Relaxed point defects in SnPbO4 (P2/c)

Each is one defect in a periodic cell, named by the atoms that it adds and removes. Nearby atoms may have rearranged, and its site needn't be the most stable one. Unless it was free, the lattice is the bulk crystal's, which may come from another functional.

One interstitial Sn atom (O64Pb16Sn17, charge +4), loosely relaxed in r2SCAN:
97
Lattice="9.7707 -5.8672 -0.1238 -9.7707 -5.8672 0.1238 0.1929 -5.8672 -10.6945" pbc="T T T"
O 3.948 -12.208 -10.389
O -0.903 -6.37 -10.352
O -0.935 -12.233 -10.292
O 3.826 -9.371 -10.284
O -1.042 -15.232 -10.216
O -5.805 -12.265 -10.237
O -1.097 -9.368 -10.244
O -5.931 -9.349 -10.246
Sn 0.178 -16.603 -9.367
Pb 2.614 -13.589 -9.432
Sn 0.177 -10.674 -9.368
Sn 5.079 -10.699 -9.411
Pb -2.266 -7.716 -9.377
Pb 2.621 -7.717 -9.36
Pb -2.256 -13.593 -9.306
Sn -4.721 -10.697 -9.326
O 1.4 -15.231 -8.523
O 6.157 -12.268 -8.5
O -3.467 -9.372 -8.454
O 1.453 -9.369 -8.492
O 6.289 -9.353 -8.49
O -3.595 -12.211 -8.35
O 1.29 -12.231 -8.445
O 1.259 -6.369 -8.384
O 3.99 -11.163 -7.712
O -0.909 -11.104 -7.677
O -5.868 -11.126 -7.633
O -1.163 -8.117 -7.574
O 3.777 -8.144 -7.557
O -0.924 -5.213 -7.625
O -1.208 -13.963 -7.472
O -6.04 -8.188 -7.541
Sn 5.033 -6.727 -6.858
Sn 0.203 -12.661 -6.788
Pb 2.621 -9.875 -6.764
Pb 7.419 -9.841 -6.76
Pb -2.306 -9.832 -6.692
Sn -4.72 -6.907 -6.714
Sn 0.085 -6.791 -6.734
Pb -7.269 -9.838 -6.634
O 1.353 -8.213 -5.925
O 1.313 -14.059 -5.83
O 1.296 -11.165 -5.726
O -3.747 -11.131 -5.655
O -3.511 -8.226 -5.745
O 6.236 -8.055 -5.706
O -3.64 -5.396 -5.657
O 1.258 -5.383 -5.627
O -0.997 -12.105 -5.175
O -5.894 -6.604 -5.01
O 3.905 -6.641 -4.968
O 3.783 -9.594 -4.858
O -1.12 -9.389 -4.927
O -0.911 -6.474 -4.925
O -1.202 -3.528 -4.862
O -6.159 -9.509 -4.827
Sn 0.126 -10.719 -4.061
Sn 4.974 -8.174 -4.084
Pb 2.043 -7.572 -4.104
Pb 7.902 -7.563 -4.054
Sn -4.804 -10.676 -3.959
Pb -2.32 -7.804 -3.99
Sn -4.806 -5.281 -3.955
Sn 0.035 -4.854 -3.982
Pb -7.288 -7.807 -3.928
O 6.149 -9.6 -3.303
O 1.366 -9.401 -3.175
O 6.034 -6.64 -3.194
O 1.062 -12.35 -3.125
O -3.447 -9.511 -3.092
O 1.284 -3.527 -3.115
O -3.717 -6.607 -2.906
O 1.153 -6.246 -2.873
O 3.703 -8.058 -2.463
O -1.101 -11.256 -2.42
O 3.907 -5.267 -2.389
O -5.979 -5.404 -2.26
O -1.138 -5.302 -2.318
O -6.096 -8.231 -2.174
O -1.152 -8.195 -2.213
O -1.191 -2.347 -2.111
Pb 2.516 -9.843 -1.4
Pb -2.34 -9.839 -1.283
Sn -0.041 -6.796 -1.256
Sn 4.9 -6.729 -1.308
Pb -2.458 -4.01 -1.276
Pb 2.467 -3.967 -1.348
Sn 0.078 -0.923 -1.306
Sn -4.891 -6.91 -1.202
O 1.375 -8.093 -0.573
O 6.154 -8.147 -0.609
O 1.329 -2.248 -0.47
O 1.083 -11.078 -0.419
O -3.57 -8.19 -0.377
O 6.03 -5.26 -0.412
O 1.066 -5.235 -0.368
O -3.832 -5.295 -0.333

O in place of one Pb atom (O65Pb15Sn16, charge +2, atomic moments summing to 1.6 μB), loosely relaxed in r2SCAN:
96
Lattice="9.7707 -5.8672 -0.1238 -9.7707 -5.8672 0.1238 0.1929 -5.8672 -10.6945" pbc="T T T"
O -0.962 -6.439 -10.351
O -0.84 -12.289 -10.299
O 3.67 -12.23 -10.328
O 3.78 -9.431 -10.271
O -1.11 -15.335 -10.229
O -5.759 -12.362 -10.246
O -1.206 -9.404 -10.216
O -6.109 -9.53 -10.002
O 2.655 -13.026 -9.708
Sn 0.154 -10.65 -9.468
Sn 0.167 -16.68 -9.379
Pb 2.617 -7.758 -9.376
Pb -2.234 -13.615 -9.334
Sn -4.709 -10.819 -9.269
Sn 5.023 -10.685 -9.312
Pb -2.336 -7.716 -9.316
O 1.883 -12.346 -8.917
O 1.594 -15.386 -8.665
O 1.456 -9.489 -8.497
O 6.349 -9.394 -8.516
O 6.105 -12.255 -8.431
O 1.215 -6.495 -8.395
O -3.561 -12.288 -8.281
O -3.542 -9.408 -8.347
O -0.762 -11.241 -7.725
O -0.958 -5.32 -7.673
O -1 -14.089 -7.61
O -5.834 -11.251 -7.591
O 3.94 -11.167 -7.629
O -1.146 -8.212 -7.571
O 3.773 -8.216 -7.604
O -5.796 -8.262 -7.491
Pb 7.49 -9.86 -6.76
Pb -7.192 -9.895 -6.671
Pb 2.561 -9.831 -6.666
Sn 0.108 -6.857 -6.685
Sn 5.02 -6.866 -6.731
Sn 0.048 -12.731 -6.573
Pb -2.296 -9.87 -6.641
Sn -4.697 -6.795 -6.555
O 1.529 -13.952 -6.018
O 6.324 -8.165 -5.895
O 1.373 -8.18 -5.804
O 1.187 -5.29 -5.758
O 1.199 -11.204 -5.715
O 6.106 -11.138 -5.723
O -3.465 -8.166 -5.725
O -3.681 -11.174 -5.644
O -1.049 -12.278 -4.952
O 3.906 -6.483 -5.014
O -1.017 -6.421 -5.004
O -1.159 -9.44 -4.879
O 3.69 -9.43 -4.885
O -5.881 -6.44 -4.898
O -1.126 -3.493 -4.9
O -6.105 -9.471 -4.837
Pb 7.367 -7.747 -4.078
Sn 0.086 -10.765 -3.976
Sn 4.938 -10.782 -4.034
Pb -7.251 -7.776 -3.954
Pb -2.36 -7.75 -3.954
Pb 2.499 -7.765 -4.003
Sn 0.072 -4.895 -4.048
Sn -4.833 -10.779 -3.948
O 6.164 -9.401 -3.199
O 1.314 -3.536 -3.193
O 1.121 -12.35 -3.068
O -3.572 -9.451 -3.064
O 1.339 -9.448 -3.091
O 1.129 -6.416 -3.063
O 6.027 -6.42 -3.06
O -3.735 -6.431 -2.948
O -1.112 -5.278 -2.363
O 3.793 -5.321 -2.362
O -1.075 -11.186 -2.302
O -1.253 -8.179 -2.185
O 3.583 -8.165 -2.168
O -5.935 -5.309 -2.201
O -1.297 -2.309 -2.171
O -6.122 -8.176 -2.149
Sn -0.038 -6.767 -1.393
Sn 4.872 -6.84 -1.407
Pb 2.467 -3.938 -1.397
Pb -2.464 -9.901 -1.286
Pb 2.478 -9.879 -1.288
Sn -4.856 -6.86 -1.263
Pb -2.487 -3.98 -1.319
Sn 0.007 -0.994 -1.344
O 1.109 -8.237 -0.517
O 6.02 -8.209 -0.463
O 1.023 -5.212 -0.475
O 1.077 -11.212 -0.382
O -3.594 -8.198 -0.394
O 1.244 -2.334 -0.449
O -3.774 -5.321 -0.274
O 5.829 -5.348 -0.345

O in place of one Pb atom (O65Pb15Sn16, charge -2), loosely relaxed in r2SCAN:
96
Lattice="9.7707 -5.8672 -0.1238 -9.7707 -5.8672 0.1238 0.1929 -5.8672 -10.6945" pbc="T T T"
O 3.906 -12.021 -10.639
O -0.838 -12.372 -10.276
O -5.768 -12.321 -10.261
O 3.845 -9.321 -10.285
O -0.881 -6.497 -10.325
O -1.139 -15.346 -10.228
O -1.113 -9.484 -10.195
O -5.867 -9.401 -10.109
Sn 5.025 -10.789 -9.494
Sn 0.145 -16.66 -9.372
Pb -2.28 -13.663 -9.357
Sn 0.21 -10.808 -9.404
Pb 2.588 -7.729 -9.418
Sn -4.703 -10.768 -9.332
Pb -2.286 -7.77 -9.342
O 2.643 -13.15 -8.648
O 6.31 -9.469 -8.59
O 6.038 -12.37 -8.516
O 1.455 -9.48 -8.545
O 1.188 -15.324 -8.382
O -3.439 -9.45 -8.413
O 1.238 -6.456 -8.361
O -3.616 -12.307 -8.346
O 1.535 -12.281 -8.149
O -0.822 -11.215 -7.673
O 4.061 -11.005 -7.662
O -1.054 -5.39 -7.673
O 3.373 -13.718 -7.569
O -5.804 -11.128 -7.601
O -1.119 -8.208 -7.565
O 3.693 -8.133 -7.616
O -1.208 -14.004 -7.508
Pb 7.436 -9.86 -6.784
Sn 5.002 -6.84 -6.791
Pb -7.322 -9.881 -6.715
Pb -2.272 -9.885 -6.683
Pb 2.538 -9.86 -6.734
Sn 0.098 -6.844 -6.677
Sn 0.13 -12.766 -6.63
Sn -4.771 -6.744 -6.626
O 6.249 -8.182 -5.898
O -3.532 -8.155 -5.841
O 1.358 -8.199 -5.829
O 1.304 -14.12 -5.737
O -3.654 -11.194 -5.7
O 1.204 -11.184 -5.69
O 6.103 -11.176 -5.723
O 1.172 -5.342 -5.695
O 3.885 -6.462 -5.092
O -1.012 -12.299 -4.976
O -6.066 -9.43 -4.98
O 3.702 -9.438 -4.966
O -1.021 -6.461 -4.979
O -1.196 -9.46 -4.885
O -5.902 -6.446 -4.908
O -1.198 -3.595 -4.86
Pb 7.393 -7.762 -4.107
Sn -4.821 -10.773 -4.048
Sn 0.113 -10.771 -3.993
Sn 4.907 -10.766 -4.034
Pb 2.521 -7.784 -4.045
Pb -2.423 -7.749 -4.021
Sn 0.075 -4.929 -3.987
Pb -7.246 -7.831 -3.914
O 6.232 -9.454 -3.225
O -3.571 -9.443 -3.165
O 1.146 -12.365 -3.068
O 1.389 -9.47 -3.141
O 1.146 -6.475 -3.062
O 6.045 -6.423 -3.143
O 1.384 -3.644 -3.118
O -3.776 -6.443 -2.993
O 3.844 -5.282 -2.511
O -1.018 -11.178 -2.314
O -1.275 -8.177 -2.258
O 3.705 -8.154 -2.311
O -1.062 -5.36 -2.306
O -5.955 -5.247 -2.191
O -1.21 -2.321 -2.21
O -6.103 -8.197 -2.144
Pb -2.407 -9.84 -1.365
Sn 4.906 -6.794 -1.417
Sn 0.062 -6.916 -1.336
Sn -4.887 -6.813 -1.282
Pb 2.552 -4.087 -1.316
Pb -2.399 -3.996 -1.319
Sn 0.063 -0.979 -1.344
Pb 2.476 -9.684 -1.183
O 6.204 -8.149 -0.581
O -3.592 -8.155 -0.465
O 1.188 -8.231 -0.455
O 6.071 -5.282 -0.477
O 1.296 -2.345 -0.497
O 1.027 -5.265 -0.429
O 1.122 -11.218 -0.336
O -3.718 -5.344 -0.308

O in place of one Pb atom (O65Pb15Sn16, charge +3, atomic moments summing to 2.5 μB), loosely relaxed in r2SCAN:
96
Lattice="9.7707 -5.8672 -0.1238 -9.7707 -5.8672 0.1238 0.1929 -5.8672 -10.6945" pbc="T T T"
O -0.986 -6.432 -10.361
O -1.034 -15.29 -10.265
O -5.763 -12.37 -10.262
O -0.784 -12.313 -10.269
O 3.772 -9.443 -10.271
O 3.654 -12.301 -10.222
O -1.233 -9.396 -10.235
O -6.128 -9.555 -10.021
O 2.759 -13.05 -9.526
Sn 0.131 -10.606 -9.471
Sn 0.156 -16.695 -9.376
Pb 2.613 -7.758 -9.38
Pb -2.22 -13.599 -9.326
Sn -4.716 -10.828 -9.271
Sn 5.059 -10.628 -9.308
Pb -2.351 -7.709 -9.322
O 1.974 -12.338 -8.822
O 1.595 -15.392 -8.701
O 6.079 -12.248 -8.452
O 1.454 -9.486 -8.495
O 6.39 -9.377 -8.514
O 1.205 -6.504 -8.392
O -3.563 -12.285 -8.281
O -3.581 -9.389 -8.346
O -0.771 -11.238 -7.737
O 3.913 -11.174 -7.662
O -0.977 -5.332 -7.679
O -0.981 -14.091 -7.612
O -5.849 -11.264 -7.597
O -1.161 -8.22 -7.582
O 3.785 -8.233 -7.614
O -5.8 -8.257 -7.504
Pb -7.215 -9.91 -6.688
Pb 7.515 -9.852 -6.75
Pb 2.553 -9.817 -6.658
Sn 0.092 -6.868 -6.683
Sn 5.014 -6.87 -6.728
Sn 0.051 -12.724 -6.576
Pb -2.313 -9.874 -6.649
Sn -4.694 -6.793 -6.564
O 1.537 -13.952 -6.038
O 6.328 -8.168 -5.901
O 6.093 -11.121 -5.75
O 1.367 -8.177 -5.8
O 1.172 -5.294 -5.764
O 1.203 -11.208 -5.719
O -3.472 -8.166 -5.732
O -3.692 -11.174 -5.647
O -1.051 -12.274 -4.959
O 3.897 -6.482 -5.008
O -1.026 -6.413 -5.001
O -6.113 -9.465 -4.859
O -1.163 -9.441 -4.89
O 3.69 -9.421 -4.878
O -5.88 -6.438 -4.915
O -1.122 -3.491 -4.888
Pb 7.37 -7.743 -4.091
Sn -4.845 -10.763 -3.956
Sn 0.079 -10.766 -3.984
Sn 4.939 -10.786 -4.049
Pb -7.252 -7.773 -3.966
Pb -2.366 -7.761 -3.965
Pb 2.493 -7.763 -3.995
Sn 0.076 -4.897 -4.045
O 6.121 -9.372 -3.199
O 1.315 -3.537 -3.196
O 1.122 -12.35 -3.066
O 1.352 -9.468 -3.105
O -3.581 -9.449 -3.057
O 1.123 -6.415 -3.053
O 6.029 -6.414 -3.085
O -3.722 -6.421 -2.954
O 3.793 -5.328 -2.353
O -1.074 -11.186 -2.304
O -1.089 -5.244 -2.332
O -6.123 -8.18 -2.156
O -1.263 -8.167 -2.196
O -5.922 -5.323 -2.214
O -1.322 -2.308 -2.175
O 3.475 -8.106 -2.074
Sn -0.057 -6.762 -1.397
Sn 4.907 -6.846 -1.448
Pb 2.46 -3.935 -1.403
Pb 2.464 -9.955 -1.306
Pb -2.45 -9.894 -1.287
Sn -4.843 -6.876 -1.271
Pb -2.521 -3.974 -1.335
Sn -0.005 -1.01 -1.35
O 1.252 -8.138 -0.577
O 5.996 -8.217 -0.464
O 1.071 -11.247 -0.375
O -3.586 -8.21 -0.379
O 1.082 -5.262 -0.411
O 1.219 -2.36 -0.444
O 5.814 -5.352 -0.345
O -3.765 -5.338 -0.271

O in place of one Pb atom (O65Pb15Sn16, charge +1, atomic moments summing to 0.8 μB), loosely relaxed in r2SCAN:
96
Lattice="9.7707 -5.8672 -0.1238 -9.7707 -5.8672 0.1238 0.1929 -5.8672 -10.6945" pbc="T T T"
O -0.987 -6.449 -10.365
O -5.758 -12.349 -10.252
O -0.845 -12.291 -10.318
O 3.619 -12.239 -10.256
O -1.126 -9.38 -10.27
O 3.786 -9.436 -10.264
O -1.143 -15.344 -10.237
O -6.098 -9.524 -10.007
O 2.656 -13.008 -9.582
Sn 0.173 -10.666 -9.477
Sn 0.129 -16.691 -9.398
Pb 2.623 -7.751 -9.385
Pb -2.238 -13.61 -9.331
Sn -4.716 -10.793 -9.265
Sn 5.019 -10.703 -9.301
Pb -2.321 -7.745 -9.297
O 1.837 -12.305 -8.843
O 1.468 -15.328 -8.655
O 1.455 -9.472 -8.509
O 6.349 -9.412 -8.521
O 6.068 -12.303 -8.441
O -3.364 -9.515 -8.428
O 1.208 -6.484 -8.429
O -3.584 -12.311 -8.293
O -0.748 -11.243 -7.73
O -0.977 -5.33 -7.687
O -1.014 -14.091 -7.604
O -5.846 -11.245 -7.597
O 3.947 -11.134 -7.616
O -1.114 -8.192 -7.555
O 3.761 -8.202 -7.606
O -5.889 -8.261 -7.471
Pb 7.458 -9.896 -6.756
Pb -7.118 -9.754 -6.691
Pb 2.555 -9.826 -6.675
Sn 0.147 -6.821 -6.696
Sn 5.01 -6.849 -6.737
Sn 0.051 -12.73 -6.573
Pb -2.271 -9.871 -6.633
Sn -4.793 -6.894 -6.588
O 1.404 -14.005 -5.882
O 6.304 -8.171 -5.906
O 1.388 -8.161 -5.806
O 1.224 -5.224 -5.809
O 1.196 -11.195 -5.714
O 6.082 -11.206 -5.749
O -3.449 -8.181 -5.736
O -3.683 -11.17 -5.646
O -1.059 -12.267 -4.956
O 3.921 -6.487 -5.002
O -0.981 -6.408 -5.016
O -1.141 -9.439 -4.873
O 3.695 -9.433 -4.893
O -5.9 -6.445 -4.885
O -1.167 -3.522 -4.897
O -6.106 -9.463 -4.766
Sn 4.94 -10.797 -4.054
Pb 7.361 -7.755 -4.096
Sn 0.11 -4.879 -4.079
Sn 0.092 -10.765 -3.967
Pb 2.517 -7.773 -4.001
Pb -2.353 -7.731 -3.982
Sn -4.828 -10.779 -3.941
Pb -7.252 -7.769 -3.921
O 6.161 -9.411 -3.206
O 1.305 -3.531 -3.157
O 1.114 -12.344 -3.053
O 1.363 -9.459 -3.084
O -3.566 -9.449 -3.072
O 1.146 -6.415 -3.085
O 6.036 -6.423 -3.059
O -3.726 -6.434 -2.954
O -1.087 -5.272 -2.382
O -1.073 -11.175 -2.297
O 3.807 -5.332 -2.34
O -1.259 -8.169 -2.206
O 3.594 -8.155 -2.164
O -5.931 -5.306 -2.212
O -1.3 -2.301 -2.191
O -6.117 -8.17 -2.127
Sn 4.896 -6.853 -1.403
Sn -0.025 -6.773 -1.411
Pb 2.481 -3.947 -1.389
Pb -2.477 -9.889 -1.3
Pb 2.501 -9.877 -1.26
Sn -4.849 -6.843 -1.263
Pb -2.47 -3.99 -1.327
Sn -0.002 -0.998 -1.342
O 1.097 -8.251 -0.554
O 6.05 -8.212 -0.468
O 1.045 -5.235 -0.479
O 1.262 -2.326 -0.459
O 1.065 -11.214 -0.38
O -3.594 -8.188 -0.395
O -3.766 -5.323 -0.276
O 5.816 -5.346 -0.344

O in place of one Pb atom (O65Pb15Sn16, charge -1, atomic moments summing to 0.9 μB), loosely relaxed in r2SCAN:
96
Lattice="9.7707 -5.8672 -0.1238 -9.7707 -5.8672 0.1238 0.1929 -5.8672 -10.6945" pbc="T T T"
O 3.931 -12.1 -10.529
O -0.836 -12.361 -10.282
O -5.768 -12.329 -10.256
O 3.835 -9.344 -10.303
O -0.893 -6.483 -10.325
O -1.133 -15.338 -10.23
O -1.123 -9.458 -10.215
O -5.855 -9.402 -10.12
Sn 5.035 -10.768 -9.473
Sn 0.149 -16.659 -9.375
Pb -2.28 -13.652 -9.362
Sn 0.186 -10.768 -9.442
Pb 2.595 -7.739 -9.414
Sn -4.701 -10.772 -9.332
Pb -2.294 -7.762 -9.344
O 2.601 -13.257 -8.7
O 6.313 -9.451 -8.57
O 6.07 -12.34 -8.487
O 1.484 -9.523 -8.548
O 1.309 -15.351 -8.445
O -3.436 -9.449 -8.412
O 1.236 -6.468 -8.36
O -3.603 -12.297 -8.334
O 1.566 -12.381 -8.233
O 3.394 -13.735 -7.654
O -0.79 -11.219 -7.691
O 4.022 -11.042 -7.671
O -1.02 -5.359 -7.665
O -5.796 -11.13 -7.594
O -1.117 -8.217 -7.576
O 3.708 -8.135 -7.612
O -1.152 -14.021 -7.542
Pb 7.454 -9.843 -6.777
Sn 5.011 -6.831 -6.777
Pb -7.326 -9.939 -6.679
Pb -2.278 -9.889 -6.68
Pb 2.553 -9.837 -6.712
Sn 0.087 -6.854 -6.676
Sn 0.109 -12.753 -6.611
Sn -4.734 -6.718 -6.614
O 6.275 -8.161 -5.901
O 1.338 -14.101 -5.794
O -3.535 -8.15 -5.837
O 1.356 -8.198 -5.822
O -3.659 -11.185 -5.678
O 1.209 -11.192 -5.707
O 6.102 -11.141 -5.718
O 1.156 -5.355 -5.686
O 3.875 -6.451 -5.083
O -1.024 -12.285 -4.974
O -6.072 -9.43 -4.977
O 3.709 -9.423 -4.952
O -1.04 -6.456 -4.984
O -1.193 -9.453 -4.894
O -5.902 -6.442 -4.931
O -1.186 -3.57 -4.862
Pb 7.383 -7.747 -4.091
Sn -4.834 -10.775 -4.02
Sn 0.111 -10.763 -3.995
Sn 4.907 -10.762 -4.027
Pb -2.423 -7.756 -4.01
Pb 2.514 -7.776 -4.032
Sn 0.05 -4.932 -3.982
Pb -7.253 -7.812 -3.931
O -3.581 -9.441 -3.153
O 6.222 -9.443 -3.224
O 1.37 -3.628 -3.154
O 1.133 -12.364 -3.078
O 1.385 -9.468 -3.135
O 1.134 -6.469 -3.06
O 6.024 -6.422 -3.12
O -3.779 -6.443 -2.995
O 3.833 -5.278 -2.456
O -1.035 -11.179 -2.322
O -1.271 -8.186 -2.252
O 3.685 -8.15 -2.293
O -1.071 -5.359 -2.299
O -6.116 -8.183 -2.158
O -5.96 -5.254 -2.193
O -1.214 -2.321 -2.211
Pb -2.418 -9.845 -1.355
Sn 4.886 -6.808 -1.389
Sn 0.061 -6.92 -1.334
Sn -4.888 -6.817 -1.283
Pb -2.418 -3.995 -1.326
Pb 2.511 -4.034 -1.346
Sn 0.049 -0.972 -1.346
Pb 2.474 -9.696 -1.181
O 6.2 -8.15 -0.576
O -3.6 -8.162 -0.46
O 6.045 -5.287 -0.459
O 1.277 -2.34 -0.486
O 1.206 -8.216 -0.434
O 1.043 -5.268 -0.434
O 1.113 -11.217 -0.346
O -3.719 -5.352 -0.306

O in place of one Sn atom (O65Pb16Sn15, charge +2, atomic moments summing to 1.6 μB), loosely relaxed in r2SCAN:
96
Lattice="9.7707 -5.8672 -0.1238 -9.7707 -5.8672 0.1238 0.1929 -5.8672 -10.6945" pbc="T T T"
O 4.061 -12.248 -10.438
O -5.801 -12.31 -10.28
O -0.896 -12.31 -10.336
O 3.847 -9.425 -10.292
O -0.775 -6.517 -10.254
O -1.096 -9.466 -10.236
O -0.701 -15.174 -10.06
O -6.051 -9.406 -10.115
Pb 2.637 -13.469 -9.479
Sn 0.169 -10.769 -9.361
Sn 5.11 -10.744 -9.418
Pb 2.612 -7.78 -9.39
O 0.156 -15.914 -9.331
Sn -4.767 -10.736 -9.299
Pb -2.251 -7.757 -9.346
Pb -2.298 -13.47 -9.24
O 1.029 -15.164 -8.637
O 6.386 -9.405 -8.601
O 1.439 -9.462 -8.488
O 1.239 -12.306 -8.382
O 6.137 -12.315 -8.441
O -3.497 -9.416 -8.435
O 1.148 -6.497 -8.444
O -3.722 -12.244 -8.282
O 3.934 -11.195 -7.753
O -0.992 -11.205 -7.681
O -5.983 -11.193 -7.636
O -1.16 -8.23 -7.55
O 3.75 -8.186 -7.608
O -1.242 -5.495 -7.636
O -1.187 -14.015 -7.498
O -6.132 -8.187 -7.539
Sn 0.109 -12.686 -6.666
Pb -2.346 -9.868 -6.661
Pb 2.574 -9.881 -6.712
Pb 7.372 -9.813 -6.738
Sn 0.093 -6.897 -6.704
Sn 4.942 -6.82 -6.719
Pb -7.219 -9.849 -6.561
Sn -4.79 -6.866 -6.635
O 1.364 -14.071 -5.86
O 6.221 -8.151 -5.86
O 6.055 -11.192 -5.777
O -3.532 -8.19 -5.77
O 1.384 -8.185 -5.834
O 1.094 -5.265 -5.831
O -3.745 -11.151 -5.673
O 1.191 -11.183 -5.705
O -1.014 -12.297 -4.961
O -0.989 -6.475 -4.972
O 3.829 -6.393 -5.038
O -1.205 -9.463 -4.857
O 3.698 -9.45 -4.935
O -5.909 -6.454 -4.936
O -1.197 -3.57 -4.88
O -6.075 -9.415 -4.81
Sn 4.958 -10.798 -4.074
Pb 2.511 -7.767 -4.056
Pb 7.406 -7.766 -4.092
Sn 0.082 -10.783 -3.993
Sn -4.812 -10.748 -3.951
Pb -2.37 -7.769 -3.989
Sn 0.06 -4.912 -4.027
Pb -7.257 -7.76 -3.903
O 6.219 -9.452 -3.216
O 1.353 -3.599 -3.169
O -3.55 -9.421 -3.083
O 1.341 -9.438 -3.147
O 1.158 -6.432 -3.064
O 6.088 -6.393 -3.112
O 1.125 -12.346 -3.041
O -3.714 -6.454 -2.964
O 3.887 -5.295 -2.358
O 3.689 -8.153 -2.285
O -5.912 -5.326 -2.25
O -1.046 -5.317 -2.316
O -0.95 -11.132 -2.19
O -1.22 -8.208 -2.157
O -1.237 -2.324 -2.195
O -6.091 -8.191 -2.129
Pb 2.539 -9.817 -1.409
Sn 0.038 -6.822 -1.357
Sn 4.975 -6.827 -1.431
Pb 2.495 -4.01 -1.371
Pb -2.406 -9.856 -1.33
Sn -4.832 -6.864 -1.266
Pb -2.43 -4.014 -1.312
Sn 0.037 -1.033 -1.299
O 1.325 -8.156 -0.521
O 6.161 -8.194 -0.542
O 1.313 -2.369 -0.477
O -3.495 -8.188 -0.359
O 6.116 -5.325 -0.393
O -8.381 -5.494 -0.263
O -3.79 -5.329 -0.271
O 1.141 -5.343 -0.343

O in place of one Sn atom (O65Pb16Sn15, charge -2), loosely relaxed in r2SCAN:
96
Lattice="9.7707 -5.8672 -0.1238 -9.7707 -5.8672 0.1238 0.1929 -5.8672 -10.6945" pbc="T T T"
O 8.752 -12.258 -10.532
O 3.97 -12.297 -10.41
O -0.929 -12.229 -10.36
O -1.125 -15.123 -10.327
O -5.719 -12.327 -10.256
O 3.758 -9.429 -10.272
O -1.089 -9.433 -10.223
O -6.058 -9.48 -10.086
Pb -2.285 -13.637 -9.413
Pb 2.621 -13.599 -9.436
Sn 0.181 -10.762 -9.38
Sn 5.04 -10.762 -9.439
Pb -2.222 -7.681 -9.391
Pb 2.568 -7.674 -9.412
Sn -4.674 -10.764 -9.327
O 0.117 -16.285 -8.684
O 6.311 -9.458 -8.571
O 6.123 -12.298 -8.462
O -3.429 -9.389 -8.485
O 1.424 -9.438 -8.494
O 1.206 -12.366 -8.429
O -3.572 -12.292 -8.351
O 0.97 -15.306 -8.173
O 1.591 -6.475 -8.076
O 3.888 -11.204 -7.757
O -0.903 -11.121 -7.653
O -5.701 -11.125 -7.584
O 3.83 -8.217 -7.643
O -0.726 -5.137 -7.634
O -1.271 -13.923 -7.498
O -6.106 -8.189 -7.509
O -1.152 -8.086 -7.545
Pb 7.432 -9.78 -6.783
Sn 5.043 -6.847 -6.776
Sn 0.121 -12.708 -6.697
Pb -2.318 -9.832 -6.703
Pb 2.591 -9.824 -6.731
Sn 0.231 -6.886 -6.695
Sn -4.787 -6.849 -6.663
Pb -7.215 -9.988 -6.593
O 1.375 -14.055 -5.846
O 6.071 -11.155 -5.834
O -3.536 -8.187 -5.791
O 6.25 -8.17 -5.838
O -3.653 -11.179 -5.66
O 1.229 -11.189 -5.736
O 1.366 -8.265 -5.733
O 1.235 -5.383 -5.609
O 3.894 -6.454 -5.071
O -1.026 -6.427 -5.067
O -0.997 -12.298 -5.002
O -1.179 -9.447 -4.918
O 3.716 -9.448 -4.931
O -5.872 -6.458 -4.947
O -1.178 -3.574 -4.876
O -6.073 -9.46 -4.831
Sn 4.98 -10.785 -4.098
Pb 7.44 -7.742 -4.088
Sn -4.797 -10.781 -3.967
Sn 0.093 -10.779 -4.036
Pb -7.288 -7.768 -3.953
Pb -2.362 -7.776 -4.018
Pb 2.539 -7.765 -4.004
Sn 0.055 -4.939 -4.005
O 1.336 -9.449 -3.157
O 6.244 -9.445 -3.24
O 1.332 -3.606 -3.167
O 1.127 -12.332 -3.067
O -3.523 -9.471 -3.099
O 6.018 -6.463 -3.117
O -3.732 -6.452 -3.025
O 1.12 -6.479 -3.026
O -1.042 -11.154 -2.355
O 3.806 -5.327 -2.411
O -1.235 -8.146 -2.257
O -5.916 -5.289 -2.282
O -1.061 -5.302 -2.315
O -6.149 -8.164 -2.173
O 3.623 -8.205 -2.213
O -1.214 -2.283 -2.193
Sn 4.897 -6.839 -1.415
Pb 2.465 -3.975 -1.377
Pb -2.382 -9.863 -1.275
Pb 2.393 -9.941 -1.34
Sn -0.003 -6.852 -1.323
Sn -4.884 -6.816 -1.32
Pb -2.404 -3.956 -1.315
Sn 0.022 -0.889 -1.26
O -3.683 -8.159 -0.482
O 1.28 -8.174 -0.463
O 6.107 -8.205 -0.548
O 5.919 -5.285 -0.464
O 1.244 -2.355 -0.467
O 1.124 -5.326 -0.373
O -3.784 -5.276 -0.348
O -8.511 -5.446 -0.227
